Relaxed structures from a DFT study of HF adsorbed on GaN(0001), with three Cl for every four top Ga atoms

They can include metastable forms and reference structures, such as a clean host or a free molecule. Learned potentials proposed many of the starting structures, and made any amorphous part.

A slab (Cl9FGa48H10N48), relaxed in r2SCAN+rVV10 with the first 57 atoms held:
116
Lattice="11.0056 0 0 -5.5028 9.5311 0 0 0 29" pbc="T T F"
H 1.829 0.009 5
H -0.906 1.589 5
H 1.829 3.167 5
H 7.332 3.187 5
H 4.597 4.766 5
H 7.332 6.345 5
H 1.829 6.364 5
H -0.906 7.943 5
H 1.829 9.522 5
N 7.339 0.003 6.02
N 4.586 1.589 5.954
N 10.085 1.589 6.02
N 1.836 3.18 6.02
N 7.339 3.174 6.02
N -0.917 4.766 5.954
N 4.582 4.766 6.02
N -3.667 6.357 6.02
N 1.836 6.351 6.02
N -0.921 7.943 6.02
N 4.586 7.943 5.954
N -3.667 9.528 6.02
Ga 3.708 0.068 6.603
Ga 0.917 1.589 6.639
Ga 6.341 1.589 6.603
Ga 3.708 3.109 6.603
Ga -1.795 3.245 6.603
Ga 0.838 4.766 6.603
Ga 6.42 4.766 6.639
Ga -1.795 6.286 6.603
Ga 3.708 6.422 6.603
Ga 0.917 7.943 6.639
Ga 6.341 7.943 6.603
Ga 3.708 9.463 6.603
N 3.668 0 8.56
N 9.171 0 8.56
N 0.917 1.589 8.56
N 6.42 1.589 8.56
N -1.834 3.177 8.56
N 3.668 3.177 8.56
N 0.917 4.766 8.56
N 6.42 4.766 8.56
N -1.834 6.354 8.56
N 3.668 6.354 8.56
N -4.586 7.943 8.56
N 0.917 7.943 8.56
Ga 1.834 0 9.198
Ga 7.337 0 9.198
Ga -0.917 1.589 9.198
Ga 4.586 1.589 9.198
Ga 1.834 3.177 9.198
Ga 7.337 3.177 9.198
Ga -0.917 4.766 9.198
Ga 4.586 4.766 9.198
Ga -3.668 6.354 9.198
Ga 1.834 6.354 9.198
Ga -0.917 7.943 9.198
Ga 4.586 7.943 9.198
N 7.337 0.011 11.113
N -0.902 1.588 11.138
N 4.577 1.577 11.145
N 7.348 3.204 11.129
N 4.587 4.743 11.149
N -0.912 4.765 11.146
N 1.833 6.354 11.127
N -0.912 7.929 11.129
N 1.844 3.181 11.157
N 7.32 6.374 11.152
N 4.577 7.936 11.154
N -3.674 9.528 11.157
Ga 6.427 1.608 11.732
Ga 0.929 7.95 11.749
Ga 9.163 0.009 11.77
Ga 0.929 1.595 11.817
Ga -1.823 3.171 11.781
Ga 3.673 3.157 11.833
Ga 0.926 4.775 11.799
Ga 6.418 4.781 11.802
Ga -1.846 6.35 11.778
Ga 3.659 6.331 11.782
Ga 6.398 7.958 11.836
Ga -1.832 9.505 11.787
N 6.447 1.637 13.646
N 9.129 0.028 13.706
N -1.814 3.171 13.731
N 6.42 4.789 13.744
N -1.86 6.34 13.72
N 3.637 6.298 13.714
N 0.941 7.979 13.663
N -1.815 9.456 13.733
N 0.935 1.601 13.755
N 3.69 3.108 13.818
N 0.93 4.796 13.752
N 6.351 7.975 13.829
Ga 7.292 0.031 14.339
Ga 4.638 1.495 14.349
Ga 7.344 3.199 14.321
Ga -0.906 4.775 14.316
Ga 1.849 0.019 14.447
Ga -0.902 1.572 14.393
Ga 4.586 4.745 14.427
Ga 1.809 6.417 14.424
Ga 7.316 6.375 14.433
Ga -0.867 7.878 14.364
Ga 4.471 7.937 14.353
Ga 1.835 3.184 14.461
Cl 5.716 0.504 16.196
F -1.192 4.356 16.204
Cl 0.033 6.816 16.214
Cl 3.131 7.827 16.217
H -2.082 3.889 16.446
Cl 2.384 0.34 16.517
Cl 10.116 1.217 16.522
Cl 7.422 3.142 16.55
Cl 1.653 3.619 16.56
Cl 4.641 4.84 16.568
Cl -3.459 6.562 16.564

A slab (Cl9FGa48H10N48), relaxed in r2SCAN+rVV10 with the first 57 atoms held:
116
Lattice="11.0056 0 0 -5.5028 9.5311 0 0 0 29" pbc="T T F"
H 1.829 0.009 5
H -0.906 1.589 5
H 1.829 3.167 5
H 7.332 3.187 5
H 4.597 4.766 5
H 7.332 6.345 5
H 1.829 6.364 5
H -0.906 7.943 5
H 1.829 9.522 5
N 7.339 0.003 6.02
N 4.586 1.589 5.954
N 10.085 1.589 6.02
N 1.836 3.18 6.02
N 7.339 3.174 6.02
N -0.917 4.766 5.954
N 4.582 4.766 6.02
N -3.667 6.357 6.02
N 1.836 6.351 6.02
N -0.921 7.943 6.02
N 4.586 7.943 5.954
N -3.667 9.528 6.02
Ga 3.708 0.068 6.603
Ga 0.917 1.589 6.639
Ga 6.341 1.589 6.603
Ga 3.708 3.109 6.603
Ga -1.795 3.245 6.603
Ga 0.838 4.766 6.603
Ga 6.42 4.766 6.639
Ga -1.795 6.286 6.603
Ga 3.708 6.422 6.603
Ga 0.917 7.943 6.639
Ga 6.341 7.943 6.603
Ga 3.708 9.463 6.603
N 3.668 0 8.56
N 9.171 0 8.56
N 0.917 1.589 8.56
N 6.42 1.589 8.56
N -1.834 3.177 8.56
N 3.668 3.177 8.56
N 0.917 4.766 8.56
N 6.42 4.766 8.56
N -1.834 6.354 8.56
N 3.668 6.354 8.56
N -4.586 7.943 8.56
N 0.917 7.943 8.56
Ga 1.834 0 9.198
Ga 7.337 0 9.198
Ga -0.917 1.589 9.198
Ga 4.586 1.589 9.198
Ga 1.834 3.177 9.198
Ga 7.337 3.177 9.198
Ga -0.917 4.766 9.198
Ga 4.586 4.766 9.198
Ga -3.668 6.354 9.198
Ga 1.834 6.354 9.198
Ga -0.917 7.943 9.198
Ga 4.586 7.943 9.198
N 7.325 0.005 11.129
N 1.825 3.167 11.138
N 4.604 4.744 11.124
N 1.845 6.352 11.113
N 7.314 6.365 11.148
N -0.917 7.943 11.129
N 4.581 7.956 11.145
N -0.915 1.595 11.157
N 4.581 1.581 11.15
N 7.363 3.183 11.152
N -0.917 4.775 11.152
N -3.67 9.523 11.162
Ga 3.685 6.335 11.735
Ga 0.921 7.932 11.749
Ga 9.149 0.011 11.788
Ga 0.918 1.581 11.816
Ga 6.424 1.603 11.78
Ga -1.812 3.188 11.836
Ga 3.659 3.177 11.781
Ga 0.93 4.774 11.769
Ga 6.429 4.76 11.808
Ga -1.852 6.369 11.776
Ga 6.398 7.948 11.83
Ga -1.831 9.516 11.802
N 3.704 6.304 13.64
N 9.101 0.025 13.731
N 6.424 1.619 13.724
N 3.653 3.165 13.719
N 0.965 4.799 13.705
N 6.438 4.754 13.742
N -1.871 6.399 13.703
N 0.94 7.911 13.664
N 0.925 1.574 13.762
N -1.77 3.219 13.829
N 6.35 7.96 13.828
N -1.818 9.494 13.775
Ga 4.592 1.59 14.295
Ga -0.861 4.865 14.348
Ga 1.9 6.384 14.335
Ga 10.096 1.569 14.449
Ga 1.825 3.191 14.395
Ga 7.362 3.193 14.441
Ga 4.601 4.744 14.386
Ga 7.316 6.35 14.423
Ga -0.841 7.908 14.413
Ga 4.469 7.937 14.35
Ga -3.669 9.525 14.418
Ga 1.761 9.522 14.377
F 4.117 1.913 16.166
Cl -0.293 6.14 16.2
Cl 3.052 7.544 16.179
Cl 0.408 9.316 16.236
Cl 10.099 0.93 16.519
H 3.419 1.22 16.482
Cl 1.424 3.363 16.512
Cl 4.513 4.754 16.525
Cl 7.414 2.925 16.568
Cl -3.599 6.351 16.567
Cl -3.239 9.518 16.625

A slab (Cl9FGa48H10N48), relaxed in r2SCAN+rVV10 with the first 57 atoms held:
116
Lattice="11.0056 0 0 -5.5028 9.5311 0 0 0 29" pbc="T T F"
H 1.829 0.009 5
H -0.906 1.589 5
H 1.829 3.167 5
H 7.332 3.187 5
H 4.597 4.766 5
H 7.332 6.345 5
H 1.829 6.364 5
H -0.906 7.943 5
H 1.829 9.522 5
N 7.339 0.003 6.02
N 4.586 1.589 5.954
N 10.085 1.589 6.02
N 1.836 3.18 6.02
N 7.339 3.174 6.02
N -0.917 4.766 5.954
N 4.582 4.766 6.02
N -3.667 6.357 6.02
N 1.836 6.351 6.02
N -0.921 7.943 6.02
N 4.586 7.943 5.954
N -3.667 9.528 6.02
Ga 3.708 0.068 6.603
Ga 0.917 1.589 6.639
Ga 6.341 1.589 6.603
Ga 3.708 3.109 6.603
Ga -1.795 3.245 6.603
Ga 0.838 4.766 6.603
Ga 6.42 4.766 6.639
Ga -1.795 6.286 6.603
Ga 3.708 6.422 6.603
Ga 0.917 7.943 6.639
Ga 6.341 7.943 6.603
Ga 3.708 9.463 6.603
N 3.668 0 8.56
N 9.171 0 8.56
N 0.917 1.589 8.56
N 6.42 1.589 8.56
N -1.834 3.177 8.56
N 3.668 3.177 8.56
N 0.917 4.766 8.56
N 6.42 4.766 8.56
N -1.834 6.354 8.56
N 3.668 6.354 8.56
N -4.586 7.943 8.56
N 0.917 7.943 8.56
Ga 1.834 0 9.198
Ga 7.337 0 9.198
Ga -0.917 1.589 9.198
Ga 4.586 1.589 9.198
Ga 1.834 3.177 9.198
Ga 7.337 3.177 9.198
Ga -0.917 4.766 9.198
Ga 4.586 4.766 9.198
Ga -3.668 6.354 9.198
Ga 1.834 6.354 9.198
Ga -0.917 7.943 9.198
Ga 4.586 7.943 9.198
N 1.838 0.004 11.115
N 7.307 0.013 11.137
N 4.583 1.608 11.132
N 10.086 1.587 11.137
N 1.817 3.183 11.137
N -0.916 4.758 11.15
N 7.321 6.35 11.144
N 1.864 6.352 11.149
N -0.903 7.912 11.127
N 7.351 3.176 11.163
N 4.591 4.762 11.157
N 4.585 7.954 11.15
Ga -1.819 9.524 11.7
Ga 9.14 0.011 11.769
Ga 0.915 1.582 11.768
Ga 6.401 1.606 11.82
Ga -1.817 3.169 11.828
Ga 3.644 3.181 11.794
Ga 0.917 4.781 11.803
Ga 6.423 4.754 11.826
Ga -1.852 6.333 11.778
Ga 3.7 6.359 11.826
Ga 0.938 7.932 11.779
Ga -4.579 7.958 11.78
N -1.795 9.495 13.603
N 9.09 0.028 13.695
N 0.928 1.559 13.695
N 3.602 3.178 13.739
N 0.92 4.807 13.749
N -1.865 6.331 13.729
N 0.938 7.921 13.719
N -4.554 7.999 13.727
N 6.354 1.624 13.785
N -1.78 3.153 13.802
N 6.435 4.753 13.771
N 3.749 6.386 13.805
Ga -0.904 7.925 14.195
Ga 1.917 0.04 14.338
Ga 7.275 0.015 14.417
Ga -0.876 1.527 14.402
Ga 4.499 1.579 14.37
Ga 1.771 3.181 14.395
Ga 4.598 4.732 14.446
Ga -0.904 4.776 14.426
Ga 1.883 6.367 14.428
Ga 7.306 6.37 14.402
Ga 4.617 8.045 14.356
Ga 7.353 3.171 14.465
F -1.057 7.904 16.088
Cl 3.183 0.912 16.218
Cl 5.005 9.453 16.221
Cl 0.853 2.97 16.385
H -1.058 6.865 16.43
Cl 6.894 0.006 16.532
Cl 4.612 4.076 16.508
Cl 6.947 6.695 16.517
Cl 7.79 3.047 16.568
Cl -1.028 5.311 16.633
Cl 2.164 6.368 16.559

A slab (Cl9FGa48H10N48), relaxed in r2SCAN+rVV10 with the first 57 atoms held:
116
Lattice="11.0056 0 0 -5.5028 9.5311 0 0 0 29" pbc="T T F"
H 1.829 0.009 5
H -0.906 1.589 5
H 1.829 3.167 5
H 7.332 3.187 5
H 4.597 4.766 5
H 7.332 6.345 5
H 1.829 6.364 5
H -0.906 7.943 5
H 1.829 9.522 5
N 7.339 0.003 6.02
N 4.586 1.589 5.954
N 10.085 1.589 6.02
N 1.836 3.18 6.02
N 7.339 3.174 6.02
N -0.917 4.766 5.954
N 4.582 4.766 6.02
N -3.667 6.357 6.02
N 1.836 6.351 6.02
N -0.921 7.943 6.02
N 4.586 7.943 5.954
N -3.667 9.528 6.02
Ga 3.708 0.068 6.603
Ga 0.917 1.589 6.639
Ga 6.341 1.589 6.603
Ga 3.708 3.109 6.603
Ga -1.795 3.245 6.603
Ga 0.838 4.766 6.603
Ga 6.42 4.766 6.639
Ga -1.795 6.286 6.603
Ga 3.708 6.422 6.603
Ga 0.917 7.943 6.639
Ga 6.341 7.943 6.603
Ga 3.708 9.463 6.603
N 3.668 0 8.56
N 9.171 0 8.56
N 0.917 1.589 8.56
N 6.42 1.589 8.56
N -1.834 3.177 8.56
N 3.668 3.177 8.56
N 0.917 4.766 8.56
N 6.42 4.766 8.56
N -1.834 6.354 8.56
N 3.668 6.354 8.56
N -4.586 7.943 8.56
N 0.917 7.943 8.56
Ga 1.834 0 9.198
Ga 7.337 0 9.198
Ga -0.917 1.589 9.198
Ga 4.586 1.589 9.198
Ga 1.834 3.177 9.198
Ga 7.337 3.177 9.198
Ga -0.917 4.766 9.198
Ga 4.586 4.766 9.198
Ga -3.668 6.354 9.198
Ga 1.834 6.354 9.198
Ga -0.917 7.943 9.198
Ga 4.586 7.943 9.198
N 1.851 0.009 11.13
N 7.317 0.023 11.149
N -0.887 1.571 11.137
N 7.346 3.184 11.148
N -0.916 4.76 11.139
N 4.593 4.751 11.144
N 1.826 6.353 11.148
N 7.334 6.356 11.115
N -0.9 7.932 11.137
N 4.553 7.938 11.129
N 4.581 1.59 11.159
N 1.823 3.186 11.163
Ga 6.406 7.952 11.7
Ga 9.152 0.013 11.774
Ga 0.942 1.581 11.825
Ga 6.407 1.618 11.826
Ga -1.809 3.156 11.769
Ga 3.657 3.174 11.82
Ga 0.901 4.776 11.828
Ga 6.43 4.779 11.785
Ga -1.839 6.349 11.761
Ga 3.659 6.328 11.778
Ga 0.93 7.95 11.809
Ga -1.818 9.512 11.794
N 6.37 7.959 13.603
N 9.141 0.007 13.716
N -1.77 3.12 13.696
N 6.453 4.82 13.73
N -1.867 6.347 13.689
N 3.663 6.316 13.729
N -1.8 9.472 13.739
N 0.98 1.548 13.788
N 6.407 1.674 13.805
N 3.649 3.183 13.767
N 0.871 4.801 13.801
N 0.952 7.965 13.752
Ga 4.563 7.945 14.191
Ga -3.675 6.445 14.336
Ga 7.324 0.049 14.428
Ga -0.874 1.541 14.417
Ga 4.549 1.582 14.442
Ga 7.41 3.255 14.359
Ga 4.614 4.745 14.402
Ga -0.99 4.771 14.401
Ga 1.837 6.37 14.429
Ga -0.883 7.887 14.393
Ga -3.633 9.45 14.373
Ga 1.821 3.188 14.465
F 4.628 7.799 16.085
Cl 8.428 4.289 16.222
Cl -3.548 7.972 16.218
Cl -0.605 6.963 16.376
H 3.726 7.28 16.429
Cl -0.695 1.204 16.532
Cl 3.965 1.264 16.503
Cl 5.068 4.59 16.517
Cl 7.177 0.292 16.558
Cl 1.489 3.508 16.567
Cl 2.365 6.536 16.636
